Relaxed crystal structures

SrHfO3 (I4/mcm), relaxed in PBE:
{"group": "I4/mcm", "cell": {"a": 5.789, "c": 8.351}, "sites": [["Sr", "4b", 0, 0.5, 0.25], ["Hf", "4c", 0, 0, 0], ["O", "4a", 0, 0, 0.25], ["O", "8h", 0.3048, 0.8048, 0]]}

SrCaF4 (I41/amd), relaxed in PBE:
{"group": "I4_1/amd", "origin": 2, "cell": {"a": 5.696, "c": 11.336}, "sites": [["Ca", "4a", 0, 0.75, 0.125], ["Sr", "4b", 0, 0.25, 0.375], ["F", "16f", 0.2369, 0, 0]]}

SrBeF4 (P4/nbm), relaxed in PBE:
{"group": "P4/nbm", "origin": 2, "cell": {"a": 5.792, "c": 4.586}, "sites": [["Sr", "2a", 0.25, 0.25, 0], ["Be", "2d", 0.75, 0.25, 0.5], ["F", "8m", 0.8998, 0.1002, 0.2817]]}

SrBeF4 (I41/a), relaxed in PBE:
{"group": "I4_1/a", "origin": 2, "cell": {"a": 5.049, "c": 12.038}, "sites": [["Sr", "4a", 0, 0.25, 0.125], ["Be", "4b", 0, 0.25, 0.625], ["F", "16f", 0.1062, 0.0095, 0.6958]]}

SrSiF6 (I4/m), relaxed in PBE:
{"group": "I4/m", "cell": {"a": 5.807, "c": 8.282}, "sites": [["Si", "2a", 0, 0, 0], ["Sr", "2b", 0, 0, 0.5], ["F", "4e", 0, 0, 0.2068], ["F", "8h", 0.2396, 0.172, 0]]}

LiSrAlF6 (P-31c), relaxed in PBE:
{"group": "P-31c", "cell": {"a": 5.157, "c": 10.353}, "sites": [["Sr", "2b", 0, 0, 0], ["Li", "2c", "1/3", "2/3", 0.25], ["Al", "2d", "2/3", "1/3", 0.25], ["F", "12i", 0.3862, 0.0316, 0.1486]]}

SrBe2F6 (I4/mcm), relaxed in PBE:
{"group": "I4/mcm", "cell": {"a": 5.922, "c": 13.123}, "sites": [["Sr", "4a", 0, 0, 0.25], ["Be", "8g", 0, 0.5, 0.0865], ["F", "16l", 0.1496, 0.6496, 0.1566], ["F", "8h", 0.3648, 0.8648, 0]]}

SrSiF6 (P4/mnc), relaxed in PBE:
{"group": "P4/mnc", "cell": {"a": 5.806, "c": 8.282}, "sites": [["Si", "2a", 0, 0, 0], ["Sr", "2b", 0, 0, 0.5], ["F", "4e", 0, 0, 0.2068], ["F", "8h", 0.2398, 0.1717, 0]]}

SrSiF6 (R-3), relaxed in PBE:
{"group": "R-3", "cell": {"a": 5.721, "c": 14.333}, "sites": [["Si", "3a", 0, 0, 0], ["Sr", "3b", 0, 0, 0.5], ["F", "18f", 0.2026, 0.2716, 0.069]]}
